Relaxed surfaces of ScSbTe3 (P21/m)

Miller indices refer to the conventional cell with roughly a = 7.2 Å, b = 4.2 Å, c = 10.4 Å, beta = 90.5°. A slab's termination, or an adsorbate's site, needn't be the most stable one. Unless it was free, the lattice is the bulk crystal's, which may come from another functional.

A (001) slab (2 Sb, 2 Sc and 6 Te atoms), relaxed in r2SCAN+rVV10:
10
Lattice="4.1543 0 0 0 7.4148 0 0 0 22.1128" pbc="T T F"
Te 1.039 2.953 7.45
Te 3.116 6.858 7.558
Sb 3.116 4.347 8.913
Sc 1.039 0.558 9.294
Te 3.116 1.772 11.003
Te 1.039 5.684 11.109
Sc 3.116 6.898 12.819
Sb 1.039 3.109 13.199
Te 1.039 0.598 14.555
Te 3.116 4.504 14.663
